Relaxed crystal structures

Pb3SeS2 (I4/mmm), relaxed in r2SCAN:
{"group": "I4/mmm", "cell": {"a": 4.276, "c": 18.123}, "sites": [["Se", "2a", 0, 0, 0], ["Pb", "2b", 0, 0, 0.5], ["Pb", "4e", 0, 0, 0.1699], ["S", "4e", 0, 0, 0.3331]]}

Pt3SeS2 (P42/mmc), relaxed in r2SCAN:
{"group": "P4_2/mmc", "cell": {"a": 3.55, "c": 18.675}, "sites": [["Pt", "2c", 0, 0.5, 0], ["Pt", "4i", 0, 0.5, 0.338], ["Se", "2e", 0, 0, 0.25], ["S", "4g", 0, 0, 0.0808]]}

Pt3SeS2 (C2/c), relaxed in r2SCAN:
{"group": "C2/c", "cell": {"a": 15.07, "b": 5.03, "c": 7.98, "beta": 128.77}, "sites": [["Pt", "4a", 0, 0, 0], ["Pt", "8f", 0.1695, 0.5128, 0.0079], ["Se", "4e", 0, 0.7369, 0.25], ["S", "8f", 0.1652, 0.2547, 0.2486]]}

CsAg3S2 (P-3m1), relaxed in r2SCAN:
{"group": "P-3m1", "cell": {"a": 5.894, "c": 6.266}, "sites": [["Cs", "1b", 0, 0, 0.5], ["Ag", "3e", 0.5, 0, 0], ["S", "2d", "1/3", "2/3", 0.267]]}

TlCu3S2 (P-3m1), relaxed in r2SCAN:
{"group": "P-3m1", "cell": {"a": 5.205, "c": 5.919}, "sites": [["Tl", "1b", 0, 0, 0.5], ["Cu", "3e", 0.5, 0, 0], ["S", "2d", "1/3", "2/3", 0.2629]]}

TlAg3S2 (P-3m1), relaxed in r2SCAN:
{"group": "P-3m1", "cell": {"a": 5.866, "c": 5.171}, "sites": [["Tl", "1b", 0, 0, 0.5], ["Ag", "3e", 0.5, 0, 0], ["S", "2d", "1/3", "2/3", 0.3253]]}

TlCu3S2 (P21/c), relaxed in r2SCAN:
{"group": "P2_1/c", "cell": {"a": 8.445, "b": 3.836, "c": 14.318, "beta": 111.01}, "sites": [["Tl", "4e", 0.0494, 0.0163, 0.1397], ["Cu", "4e", 0.3569, 0.0484, 0.4104], ["Cu", "4e", 0.399, 0.5252, 0.5564], ["Cu", "4e", 0.4296, 0.0481, 0.6873], ["S", "4e", 0.2296, 0.0105, 0.5243], ["S", "4e", 0.3394, 0.5504, 0.3145]]}

TlCu3S2 (Pbcn), relaxed in r2SCAN:
{"group": "Pbcn", "cell": {"a": 9.497, "b": 7.377, "c": 6.559}, "sites": [["Tl", "4c", 0, 0.0909, 0.25], ["Cu", "4c", 0, 0.6269, 0.25], ["Cu", "8d", 0.209, 0.3944, 0.2212], ["S", "8d", 0.1829, 0.339, 0.5574]]}
